Relaxed structures: P21/m HfSe3(001) on R-3c Al2O3(01-12)

4 cells of HfSe3(001) on 3 of Al2O3(01-12), with [100] along [01-1-1]; the film is strained by −4.3% and −4.9% in the plane and +2.7% along its normal. The learned potential PET-MAD placed the film on the substrate, for up to three pairs of terminations. DFT then relaxed up to 6 Å on each side of the interface, with the rest of the substrate held and the rest of the film rigid, and the same atoms of each slab alone.

The strained slab of P21/m HfSe3(001) alone (24 Hf and 72 Se atoms), relaxed in r2SCAN+rVV10:
96
Lattice="0 5.1145 0 -14.2472 0 0 0 0 40.32" pbc="T T F"
Se -7.894 1.835 7.275
Se -0.763 1.835 7.274
Se -11.456 4.045 7.272
Se -4.332 4.074 7.307
Se -11.452 1.657 7.522
Se -4.328 1.677 7.489
Se -7.892 4.223 7.519
Se -0.772 4.223 7.52
Hf -13.235 2.941 9.052
Hf -9.673 2.941 9.052
Hf -6.111 2.941 9.052
Hf -2.549 2.941 9.052
Se -13.235 0.384 10.109
Se -9.673 0.384 10.109
Se -6.11 0.384 10.109
Se -2.55 0.384 10.109
Se -11.454 2.948 11.074
Se -7.892 2.937 11.074
Se -4.33 2.947 11.073
Se -0.768 2.937 11.074
Hf -11.454 0.385 12.141
Hf -7.892 0.385 12.141
Hf -4.33 0.385 12.141
Hf -0.768 0.385 12.141
Se -13.233 1.623 13.749
Se -9.671 1.623 13.749
Se -6.109 1.623 13.749
Se -2.548 1.623 13.749
Se -13.237 4.273 13.764
Se -9.676 4.273 13.764
Se -6.114 4.273 13.764
Se -2.552 4.273 13.764
Se -11.458 0.55 17.079
Se -7.896 0.55 17.079
Se -4.334 0.55 17.079
Se -0.773 0.55 17.079
Se -11.451 2.98 17.072
Se -7.889 2.98 17.072
Se -4.327 2.98 17.072
Se -0.765 2.98 17.072
Hf -13.235 1.769 18.707
Hf -9.673 1.769 18.707
Hf -6.111 1.769 18.707
Hf -2.55 1.769 18.707
Se -13.236 4.327 19.776
Se -9.674 4.327 19.776
Se -6.112 4.327 19.776
Se -2.55 4.327 19.776
Se -11.454 1.77 20.733
Se -7.893 1.77 20.733
Se -4.331 1.77 20.733
Se -0.769 1.77 20.733
Hf -11.454 4.328 21.811
Hf -7.892 4.328 21.811
Hf -4.33 4.328 21.811
Hf -0.768 4.328 21.811
Se -13.233 0.452 23.419
Se -9.671 0.452 23.419
Se -6.109 0.452 23.419
Se -2.548 0.452 23.419
Se -13.237 3.102 23.434
Se -9.676 3.102 23.434
Se -6.114 3.102 23.434
Se -2.552 3.102 23.434
Se -11.451 1.809 26.742
Se -7.889 1.809 26.742
Se -4.327 1.809 26.742
Se -0.765 1.809 26.742
Se -11.458 4.493 26.749
Se -7.896 4.493 26.749
Se -4.334 4.493 26.749
Se -0.773 4.493 26.749
Hf -13.235 0.599 28.377
Hf -9.673 0.599 28.377
Hf -6.111 0.599 28.377
Hf -2.55 0.599 28.377
Se -13.236 3.155 29.45
Se -9.674 3.155 29.45
Se -6.112 3.155 29.45
Se -2.551 3.155 29.45
Se -11.454 0.602 30.403
Se -7.892 0.602 30.403
Se -4.33 0.602 30.403
Se -0.768 0.602 30.403
Hf -11.456 3.158 31.486
Hf -7.894 3.158 31.486
Hf -4.332 3.158 31.486
Hf -0.771 3.158 31.486
Se -13.236 1.942 33.115
Se -9.674 1.942 33.115
Se -6.112 1.942 33.115
Se -2.55 1.942 33.115
Se -13.238 4.381 33.096
Se -9.676 4.381 33.096
Se -6.114 4.381 33.096
Se -2.552 4.381 33.096
